Relaxed structures: Fm-3m NaI(110) on Pmn21 Cu3PSe4(010)

5 cells of NaI(110) on 3 of Cu3PSe4(010), with [001] along [001]; the film is strained by +1.6% and −0.4% in the plane and −0.5% along its normal. The learned potential PET-MAD placed the film on the substrate, for up to three pairs of terminations. DFT then relaxed up to 6 Å on each side of the interface, with the rest of the substrate held and the rest of the film rigid, and the same atoms of each slab alone.

The interface (72 Cu, 40 I, 40 Na, 24 P and 96 Se atoms), relaxed in r2SCAN+rVV10:
272
Lattice="6.3565 0 0 0 22.9137 0 0 0 56" pbc="T T F"
Se 5.695 2.011 6.681
Se 5.686 5.642 6.689
Se 5.695 9.649 6.681
Se 5.686 13.28 6.689
Se 5.695 17.287 6.681
Se 5.686 20.918 6.689
Cu 3.594 1.846 7.61
Se 2.315 3.816 7.581
Cu 3.582 5.785 7.61
Cu 3.594 9.484 7.61
Se 2.315 11.454 7.581
Cu 3.582 13.423 7.61
Cu 3.594 17.122 7.61
Se 2.315 19.092 7.581
Cu 3.582 21.061 7.61
P 0.046 3.826 7.817
P 0.046 11.464 7.817
P 0.046 19.102 7.817
Cu 6.117 0.008 7.974
Cu 6.117 7.645 7.974
Cu 6.117 15.283 7.974
Se 2.298 -0.001 8.175
Se 2.298 7.637 8.175
Se 2.298 15.275 8.175
Cu 3.202 3.82 9.834
Cu 3.202 11.457 9.834
Cu 3.202 19.095 9.834
Se 5.607 3.821 9.954
Se 5.607 11.459 9.954
Se 5.607 19.097 9.954
P 3.193 0.001 10.233
P 3.193 7.638 10.233
P 3.193 15.276 10.233
Se 5.462 -0.001 10.268
Se 5.462 7.637 10.268
Se 5.462 15.275 10.268
Cu 0.087 1.963 11.163
Cu 0.087 5.675 11.167
Cu 0.087 9.601 11.163
Cu 0.087 13.313 11.167
Cu 0.087 17.239 11.163
Cu 0.087 20.95 11.167
Se 2.456 1.857 11.255
Se 2.456 5.781 11.255
Se 2.456 9.495 11.255
Se 2.456 13.419 11.255
Se 2.456 17.133 11.255
Se 2.456 21.057 11.255
Se 5.634 1.962 13.414
Se 5.634 5.676 13.414
Se 5.634 9.6 13.414
Se 5.634 13.314 13.414
Se 5.634 17.238 13.414
Se 5.634 20.952 13.414
Cu 3.27 1.874 13.513
Cu 3.27 5.764 13.513
Cu 3.27 9.512 13.513
Cu 3.27 13.402 13.513
Cu 3.27 17.15 13.513
Cu 3.27 21.039 13.513
P 0.021 3.819 14.504
Se 2.288 3.819 14.459
P 0.021 11.457 14.504
Se 2.288 11.457 14.459
P 0.021 19.095 14.504
Se 2.288 19.095 14.459
Cu 0.001 0 14.638
Cu 0.001 7.638 14.638
Cu 0.001 15.276 14.638
Se 2.4 0 14.696
Se 2.4 7.638 14.696
Se 2.4 15.276 14.696
Se 5.578 3.819 16.612
Se 5.578 11.457 16.612
Se 5.578 19.095 16.612
Cu 3.18 3.819 16.67
Cu 3.18 11.457 16.67
Cu 3.18 19.095 16.67
P 3.2 0 16.804
Se 5.466 0 16.85
P 3.2 7.638 16.804
Se 5.466 7.638 16.85
P 3.2 15.276 16.804
Se 5.466 15.276 16.85
Cu 0.092 1.945 17.795
Cu 0.092 5.693 17.795
Cu 0.092 9.583 17.795
Cu 0.092 13.331 17.795
Cu 0.092 17.221 17.795
Cu 0.092 20.969 17.795
Se 2.456 1.857 17.895
Se 2.456 5.781 17.895
Se 2.456 9.495 17.895
Se 2.456 13.419 17.895
Se 2.456 17.133 17.895
Se 2.456 21.057 17.895
Se 5.634 1.962 20.053
Se 5.634 5.676 20.053
Se 5.634 9.6 20.053
Se 5.634 13.314 20.053
Se 5.634 17.238 20.053
Se 5.634 20.952 20.053
Cu 3.27 1.874 20.152
Cu 3.27 5.764 20.152
Cu 3.27 9.512 20.152
Cu 3.27 13.402 20.152
Cu 3.27 17.15 20.152
Cu 3.27 21.039 20.152
P 0.021 3.819 21.143
Se 2.288 3.819 21.098
P 0.021 11.457 21.143
Se 2.288 11.457 21.098
P 0.021 19.095 21.143
Se 2.288 19.095 21.098
Cu 0.001 0 21.277
Se 2.4 0 21.335
Cu 0.001 7.638 21.277
Se 2.4 7.638 21.335
Cu 0.001 15.276 21.277
Se 2.4 15.276 21.335
Cu 3.18 3.819 23.309
Se 5.578 3.819 23.251
Cu 3.18 11.457 23.309
Se 5.578 11.457 23.251
Cu 3.18 19.095 23.309
Se 5.578 19.095 23.251
P 3.2 0 23.443
P 3.2 7.638 23.443
P 3.2 15.276 23.443
Se 5.466 0 23.489
Se 5.466 7.638 23.489
Se 5.466 15.276 23.489
Cu 0.092 1.945 24.434
Cu 0.092 5.693 24.434
Cu 0.092 9.583 24.434
Cu 0.092 13.331 24.434
Cu 0.092 17.221 24.434
Cu 0.092 20.969 24.434
Se 2.456 1.857 24.534
Se 2.456 5.781 24.534
Se 2.456 9.495 24.534
Se 2.456 13.419 24.534
Se 2.456 17.133 24.534
Se 2.456 21.057 24.534
Se 5.648 1.966 26.712
Se 5.647 5.669 26.712
Se 5.633 9.592 26.672
Se 5.635 13.332 26.682
Se 5.634 17.217 26.681
Se 5.63 20.957 26.671
Cu 3.286 1.85 26.785
Cu 3.286 5.785 26.785
Cu 3.271 9.535 26.782
Cu 3.271 13.396 26.785
Cu 3.27 17.155 26.785
Cu 3.268 21.013 26.783
Se 2.311 3.818 27.674
P 0.012 11.45 27.743
Se 2.284 11.462 27.746
P 0.009 19.099 27.743
Se 2.281 19.088 27.748
P 0.05 3.818 27.82
Cu 0.018 -0.002 27.917
Cu 0.021 7.636 27.916
Se 2.412 7.657 27.946
Se 2.41 22.892 27.945
Cu 0.019 15.275 27.966
Se 2.406 15.275 27.96
Se 5.519 11.432 29.829
Se 5.51 19.117 29.826
Cu 3.249 3.818 29.851
Se 5.622 3.818 29.96
Cu 3.094 11.437 30.002
Cu 3.082 19.112 30.009
P 3.221 0.007 30.053
P 3.223 7.629 30.053
Se 5.486 7.706 30.119
P 3.215 15.274 30.069
Se 5.483 22.838 30.12
Se 5.473 15.277 30.163
Cu 0.323 13.321 30.531
Cu 0.323 17.235 30.532
Cu 0.143 1.864 30.981
Cu 0.144 5.768 30.988
Se 2.497 1.875 31.07
Se 2.498 5.761 31.071
Cu 0.134 9.628 31.051
Cu 0.13 20.913 31.052
Se 2.464 9.43 31.191
Se 2.514 13.439 31.236
Se 2.512 17.107 31.24
Se 2.459 21.122 31.195
I 6 10.645 33.52
I 6 19.893 33.52
I 5.933 1.634 33.654
I 5.936 5.99 33.656
Na 2.7 15.27 33.73
Na 2.877 10.708 33.791
Na 2.877 19.83 33.789
Na 2.791 1.47 33.877
Na 2.797 6.154 33.879
I 5.891 15.269 33.858
Na 5.985 8.381 35.764
Na 5.984 22.157 35.762
I 2.783 3.812 35.946
Na 5.966 3.81 35.888
I 2.802 8.425 35.927
I 2.777 12.949 35.914
Na 5.96 12.991 35.866
Na 5.959 17.546 35.867
I 2.776 17.59 35.914
I 2.801 22.113 35.926
I 5.971 1.504 38.124
I 5.97 6.121 38.124
I 5.964 10.669 38.099
Na 2.792 15.27 38.13
I 5.963 19.87 38.098
Na 2.793 1.512 38.162
Na 2.793 6.112 38.162
Na 2.785 10.702 38.166
I 5.969 15.269 38.197
Na 2.784 19.837 38.166
I 2.79 3.812 40.39
Na 5.968 3.812 40.39
I 2.79 8.395 40.39
Na 5.968 8.395 40.39
I 2.79 12.978 40.39
Na 5.968 12.978 40.39
I 2.79 17.561 40.39
Na 5.968 17.561 40.39
I 2.79 22.143 40.39
Na 5.968 22.143 40.39
Na 2.79 1.521 42.635
I 5.968 1.521 42.635
Na 2.79 6.104 42.635
I 5.968 6.104 42.635
Na 2.79 10.686 42.635
I 5.968 10.686 42.635
Na 2.79 15.269 42.635
I 5.968 15.269 42.635
Na 2.79 19.852 42.635
I 5.968 19.852 42.635
I 2.79 3.812 44.879
Na 5.968 3.812 44.879
I 2.79 8.395 44.879
Na 5.968 8.395 44.879
I 2.79 12.978 44.879
Na 5.968 12.978 44.879
I 2.79 17.561 44.879
Na 5.968 17.561 44.879
I 2.79 22.143 44.879
Na 5.968 22.143 44.879
I 5.968 1.523 47.083
I 5.968 6.105 47.083
I 5.968 10.688 47.083
I 5.968 15.271 47.083
I 5.968 19.854 47.083
Na 2.793 1.522 47.22
Na 2.793 6.105 47.22
Na 2.793 10.688 47.22
Na 2.793 15.27 47.22
Na 2.793 19.853 47.22
Na 5.968 3.815 49.117
Na 5.968 8.398 49.117
Na 5.968 12.981 49.117
Na 5.968 17.564 49.117
Na 5.968 22.146 49.117
I 2.79 3.811 49.391
I 2.79 8.394 49.391
I 2.79 12.976 49.391
I 2.79 17.559 49.391
I 2.79 22.142 49.391

The strained slab of Fm-3m NaI(110) alone (40 I and 40 Na atoms), relaxed in r2SCAN+rVV10:
80
Lattice="6.3565 0 0 0 22.9137 0 0 0 28.8" pbc="T T F"
I 5.969 1.52 6.527
I 5.969 6.103 6.527
I 5.969 10.685 6.527
I 5.969 15.268 6.527
I 5.969 19.851 6.527
Na 2.788 1.526 6.823
Na 2.788 6.108 6.823
Na 2.788 10.691 6.823
Na 2.788 15.274 6.823
Na 2.788 19.857 6.823
Na 5.968 3.812 8.69
Na 5.968 8.394 8.69
Na 5.968 12.977 8.69
Na 5.968 17.56 8.69
Na 5.968 22.142 8.69
I 2.789 3.816 8.858
I 2.789 8.399 8.858
I 2.789 12.981 8.858
I 2.789 17.564 8.858
I 2.789 22.147 8.858
I 5.969 1.522 11.028
I 5.969 6.104 11.028
I 5.969 10.687 11.028
I 5.969 15.27 11.028
I 5.969 19.852 11.028
Na 2.79 1.523 11.082
Na 2.79 6.106 11.082
Na 2.79 10.688 11.082
Na 2.79 15.271 11.082
Na 2.79 19.854 11.082
I 2.792 3.813 13.272
Na 5.971 3.813 13.272
I 2.792 8.395 13.272
Na 5.971 8.395 13.272
I 2.792 12.978 13.272
Na 5.971 12.978 13.272
I 2.792 17.561 13.272
Na 5.971 17.561 13.272
I 2.792 22.143 13.272
Na 5.971 22.143 13.272
Na 2.792 1.521 15.517
I 5.971 1.521 15.517
Na 2.792 6.104 15.517
I 5.971 6.104 15.517
Na 2.792 10.687 15.517
I 5.971 10.687 15.517
Na 2.792 15.269 15.517
I 5.971 15.269 15.517
Na 2.792 19.852 15.517
I 5.971 19.852 15.517
I 2.792 3.813 17.761
Na 5.971 3.813 17.761
I 2.792 8.395 17.761
Na 5.971 8.395 17.761
I 2.792 12.978 17.761
Na 5.971 12.978 17.761
I 2.792 17.561 17.761
Na 5.971 17.561 17.761
I 2.792 22.143 17.761
Na 5.971 22.143 17.761
I 5.971 1.523 19.965
I 5.971 6.106 19.965
I 5.971 10.688 19.965
I 5.971 15.271 19.965
I 5.971 19.854 19.965
Na 2.796 1.523 20.102
Na 2.796 6.105 20.102
Na 2.796 10.688 20.102
Na 2.796 15.271 20.102
Na 2.796 19.853 20.102
Na 5.97 3.816 21.999
Na 5.97 8.398 21.999
Na 5.97 12.981 21.999
Na 5.97 17.564 21.999
Na 5.97 22.147 21.999
I 2.792 3.811 22.273
I 2.792 8.394 22.273
I 2.792 12.977 22.273
I 2.792 17.56 22.273
I 2.792 22.142 22.273
